Relaxed structures: P63/mmc PtSn(10-10) on 4H SiC(11-20)

5 cells of PtSn(10-10) on 2 of SiC(11-20), with [0001] along [1-100]; the film is strained by −2.5% and −2.6% in the plane and +3.0% along its normal. The learned potential PET-MAD placed the film on the substrate, for up to three pairs of terminations. DFT then relaxed up to 6 Å on each side of the interface, with the rest of the substrate held and the rest of the film rigid, and the same atoms of each slab alone.

The interface (96 C, 40 Pt, 96 Si and 40 Sn atoms), relaxed in r2SCAN+rVV10:
272
Lattice="5.3243 0 0 0 20.1256 0 0 0 44.8" pbc="T T F"
C 2.645 1.851 6.517
C 2.679 6.88 6.521
C 2.645 11.914 6.517
C 2.679 16.943 6.521
C 0.902 4.351 6.598
C 4.418 9.383 6.6
C 0.902 14.413 6.598
C 4.418 19.446 6.6
Si 2.85 0.123 6.759
Si 1.081 2.62 6.786
Si 2.468 5.153 6.762
Si 4.242 7.652 6.788
Si 2.85 10.186 6.759
Si 1.081 12.683 6.786
Si 2.468 15.216 6.762
Si 4.242 17.715 6.788
Si 3.545 2.509 8.008
Si 5.302 5.022 8.034
Si 1.777 7.544 8.008
Si 0.018 10.053 8.036
Si 3.545 12.572 8.008
Si 5.302 15.085 8.034
Si 1.777 17.607 8.008
Si 0.018 20.116 8.036
C 5.302 1.866 8.055
C 3.55 4.388 8.052
C 0.02 6.898 8.055
C 1.769 9.423 8.052
C 5.302 11.929 8.055
C 3.55 14.45 8.052
C 0.02 16.961 8.055
C 1.769 19.485 8.052
C 2.665 1.886 9.592
Si 0.885 2.518 9.623
C 0.871 4.41 9.604
Si 2.649 5.029 9.619
C 2.658 6.919 9.591
Si 4.438 7.549 9.623
C 4.45 9.441 9.607
Si 2.672 10.06 9.62
C 2.665 11.949 9.592
Si 0.885 12.581 9.623
C 0.871 14.473 9.604
Si 2.649 15.092 9.619
C 2.658 16.982 9.591
Si 4.438 17.612 9.623
C 4.45 19.504 9.607
Si 2.672 20.123 9.62
C 5.322 1.882 11.144
Si 3.547 2.513 11.137
C 3.547 4.406 11.141
Si 5.322 5.027 11.143
C 0.002 6.913 11.144
Si 1.776 7.545 11.137
C 1.777 9.437 11.141
Si 0.002 10.059 11.143
C 5.322 11.945 11.144
Si 3.547 12.576 11.137
C 3.547 14.469 11.141
Si 5.322 15.09 11.143
C 0.002 16.976 11.144
Si 1.776 17.608 11.137
C 1.777 19.5 11.141
Si 0.002 20.122 11.143
Si 2.662 -0.001 12.678
C 2.662 1.884 12.678
Si 0.887 2.515 12.678
C 0.887 4.407 12.678
Si 2.662 5.03 12.678
C 2.662 6.916 12.678
Si 4.437 7.546 12.678
C 4.437 9.438 12.678
Si 2.662 10.062 12.678
C 2.662 11.947 12.678
Si 0.887 12.578 12.678
C 0.887 14.47 12.678
Si 2.662 15.093 12.678
C 2.662 16.979 12.678
Si 4.437 17.609 12.678
C 4.437 19.501 12.678
Si 0 -0.001 14.215
C 0 1.884 14.215
Si 3.549 2.515 14.215
C 3.549 4.407 14.215
Si 0 5.03 14.215
C 0 6.916 14.215
Si 1.775 7.546 14.215
C 1.775 9.438 14.215
Si 0 10.062 14.215
C 0 11.947 14.215
Si 3.549 12.578 14.215
C 3.549 14.47 14.215
Si 0 15.093 14.215
C 0 16.979 14.215
Si 1.775 17.609 14.215
C 1.775 19.501 14.215
Si 2.662 -0.001 15.752
C 2.662 1.884 15.752
Si 0.887 2.515 15.752
C 0.887 4.407 15.752
Si 2.662 5.03 15.752
C 2.662 6.916 15.752
Si 4.437 7.546 15.752
C 4.437 9.438 15.752
Si 2.662 10.062 15.752
C 2.662 11.947 15.752
Si 0.887 12.578 15.752
C 0.887 14.47 15.752
Si 2.662 15.093 15.752
C 2.662 16.979 15.752
Si 4.437 17.609 15.752
C 4.437 19.501 15.752
Si 0 -0.001 17.289
C 0 1.884 17.289
Si 3.549 2.515 17.289
C 3.549 4.407 17.289
Si 0 5.03 17.289
C 0 6.916 17.289
Si 1.775 7.546 17.289
C 1.775 9.438 17.289
Si 0 10.062 17.289
C 0 11.947 17.289
Si 3.549 12.578 17.289
C 3.549 14.47 17.289
Si 0 15.093 17.289
C 0 16.979 17.289
Si 1.775 17.609 17.289
C 1.775 19.501 17.289
C 2.673 1.88 18.844
Si 0.894 2.504 18.844
C 0.892 4.397 18.822
Si 2.663 5.021 18.819
C 2.662 6.91 18.809
Si 4.43 7.544 18.804
C 4.426 9.438 18.821
Si 2.653 10.067 18.828
C 2.66 11.951 18.824
Si 0.887 12.584 18.822
C 0.888 14.474 18.844
Si 2.666 15.097 18.835
C 2.664 16.98 18.84
Si 4.443 17.608 18.837
C 4.443 19.499 18.819
Si 2.67 20.118 18.817
C 3.554 4.394 20.348
C 0 6.896 20.317
Si 1.761 7.545 20.326
C 1.783 19.5 20.337
C 0.019 1.875 20.401
Si 3.567 2.505 20.396
Si 0.003 5.005 20.356
C 1.752 9.439 20.363
Si 5.307 10.069 20.355
C 5.321 11.957 20.351
Si 3.549 12.589 20.357
C 3.554 14.476 20.377
Si 0.005 15.105 20.398
C 0.002 16.981 20.383
Si 1.778 17.612 20.39
Si 0.013 20.116 20.357
C 2.652 6.887 21.841
Si 4.419 7.532 21.813
Si 2.686 0.001 21.858
C 0.897 4.364 21.902
Si 2.67 5.002 21.882
C 4.376 9.412 21.868
Si 2.629 10.078 21.916
C 2.654 11.958 21.889
Si 0.88 12.599 21.888
Si 2.673 15.108 21.925
Si 4.432 17.616 21.934
C 4.43 19.487 21.859
C 2.69 1.874 21.965
Si 0.912 2.466 21.986
C 0.906 14.49 21.965
C 2.668 16.973 21.955
C 0.003 6.886 23.324
Si 1.707 7.61 23.308
C 1.754 19.481 23.275
C 3.581 4.363 23.387
Si 5.316 5.038 23.411
C 1.671 9.434 23.378
Si 5.283 10.065 23.367
C 5.299 11.911 23.37
Si 3.582 12.617 23.406
C 3.626 14.472 23.395
Si 5.322 20.032 23.419
C 0.024 1.777 23.516
Si 3.665 2.492 23.489
Si 0.019 15.17 23.532
C 5.308 17.044 23.479
Si 1.722 17.645 23.459
Sn 3.861 7.552 24.816
Sn 1.461 12.187 25.029
Sn 2.081 4.422 25.073
Pt 4.739 18.495 25.209
Sn 2.435 19.944 25.246
Sn 3.006 15.103 25.382
Pt 0.619 2.151 25.638
Pt 1.867 9.68 25.609
Pt 4.513 9.957 25.619
Pt 0.538 14.521 25.843
Pt 2.038 17.458 25.927
Pt 3.279 2.177 25.958
Pt 0.609 6.146 26.483
Pt 3.288 6.046 26.82
Sn 4.778 0.203 27.256
Sn 4.887 16.793 27.252
Sn 4.732 3.897 27.422
Sn 4.625 11.847 27.444
Sn 4.74 8.231 27.627
Pt 3.988 14.335 27.798
Sn 1.989 10.093 28.339
Sn 1.929 2.074 28.398
Sn 1.523 14.144 28.569
Sn 2.011 18.189 28.609
Sn 1.756 6.107 28.885
Pt 0.59 0.087 29.766
Pt 3.268 0.092 29.777
Pt 3.239 4.065 29.802
Pt 0.591 11.986 29.826
Pt 3.235 12.205 29.804
Pt 0.499 16.253 29.85
Pt 0.566 3.991 29.884
Pt 3.234 8.142 29.858
Pt 3.188 16.139 29.869
Pt 0.588 8.212 29.973
Sn 4.537 2.085 31.125
Sn 4.537 6.11 31.125
Sn 4.537 10.136 31.125
Sn 4.537 14.161 31.125
Sn 4.537 18.186 31.125
Sn 1.876 0.072 32.248
Sn 1.876 4.097 32.248
Sn 1.876 8.122 32.248
Sn 1.876 12.147 32.248
Sn 1.876 16.172 32.248
Pt 0.544 2.084 33.513
Pt 3.206 2.082 33.512
Pt 0.544 6.109 33.513
Pt 3.206 6.107 33.512
Pt 0.544 10.134 33.513
Pt 3.206 10.132 33.512
Pt 0.544 14.159 33.513
Pt 3.206 14.157 33.512
Pt 0.544 18.184 33.513
Pt 3.206 18.182 33.512
Sn 4.539 0.071 34.783
Sn 4.539 4.096 34.783
Sn 4.539 8.121 34.783
Sn 4.539 12.146 34.783
Sn 4.539 16.171 34.783
Sn 1.877 2.082 35.9
Sn 1.877 6.107 35.9
Sn 1.877 10.132 35.9
Sn 1.877 14.157 35.9
Sn 1.877 18.182 35.9
Pt 0.563 0.069 37.135
Pt 3.189 0.067 37.132
Pt 0.563 4.094 37.135
Pt 3.189 4.092 37.132
Pt 0.563 8.119 37.135
Pt 3.189 8.117 37.132
Pt 0.563 12.145 37.135
Pt 3.189 12.143 37.132
Pt 0.563 16.17 37.135
Pt 3.189 16.168 37.132
Sn 4.538 2.082 38.332
Sn 4.538 6.107 38.332
Sn 4.538 10.132 38.332
Sn 4.538 14.157 38.332
Sn 4.538 18.182 38.332

The strained slab of P63/mmc PtSn(10-10) alone (40 Pt and 40 Sn atoms), relaxed in r2SCAN+rVV10:
80
Lattice="5.3243 0 0 0 20.1256 0 0 0 26.88" pbc="T T F"
Sn 1.926 0.05 6.743
Sn 1.927 4.075 6.744
Sn 1.926 8.1 6.744
Sn 1.927 12.126 6.744
Sn 1.926 16.15 6.743
Pt 0.583 2.062 7.987
Pt 3.269 2.062 7.987
Pt 0.583 6.087 7.987
Pt 3.269 6.088 7.987
Pt 0.583 10.113 7.987
Pt 3.269 10.113 7.987
Pt 0.583 14.138 7.987
Pt 3.269 14.138 7.987
Pt 0.583 18.163 7.986
Pt 3.269 18.163 7.986
Sn 4.589 0.05 9.196
Sn 4.588 4.075 9.196
Sn 4.589 8.1 9.196
Sn 4.588 12.126 9.196
Sn 4.589 16.151 9.196
Sn 1.926 2.063 10.32
Sn 1.926 6.089 10.32
Sn 1.926 10.114 10.32
Sn 1.926 14.139 10.32
Sn 1.926 18.164 10.32
Pt 0.593 0.051 11.589
Pt 3.26 0.051 11.588
Pt 0.593 4.076 11.589
Pt 3.259 4.076 11.588
Pt 0.593 8.101 11.589
Pt 3.26 8.101 11.588
Pt 0.593 12.127 11.589
Pt 3.259 12.127 11.588
Pt 0.593 16.152 11.589
Pt 3.259 16.152 11.588
Sn 4.588 2.064 12.876
Sn 4.588 6.089 12.876
Sn 4.588 10.114 12.876
Sn 4.588 14.139 12.876
Sn 4.588 18.165 12.876
Sn 1.927 0.051 13.998
Sn 1.927 4.076 13.998
Sn 1.927 8.101 13.998
Sn 1.927 12.126 13.998
Sn 1.927 16.151 13.998
Pt 0.596 2.063 15.264
Pt 3.257 2.06 15.262
Pt 0.596 6.088 15.264
Pt 3.257 6.085 15.262
Pt 0.596 10.113 15.264
Pt 3.257 10.11 15.262
Pt 0.596 14.138 15.264
Pt 3.257 14.136 15.262
Pt 0.596 18.163 15.264
Pt 3.257 18.161 15.262
Sn 4.59 0.049 16.534
Sn 4.59 4.075 16.534
Sn 4.59 8.1 16.534
Sn 4.59 12.125 16.534
Sn 4.59 16.15 16.534
Sn 1.928 2.06 17.65
Sn 1.928 6.086 17.65
Sn 1.928 10.111 17.65
Sn 1.928 14.136 17.65
Sn 1.928 18.161 17.65
Pt 0.615 0.048 18.885
Pt 3.241 0.046 18.883
Pt 0.615 4.073 18.885
Pt 3.241 4.071 18.883
Pt 0.615 8.098 18.885
Pt 3.241 8.096 18.883
Pt 0.615 12.123 18.885
Pt 3.241 12.121 18.883
Pt 0.615 16.148 18.885
Pt 3.241 16.146 18.883
Sn 4.59 2.06 20.082
Sn 4.59 6.085 20.082
Sn 4.59 10.11 20.082
Sn 4.59 14.136 20.082
Sn 4.59 18.161 20.082
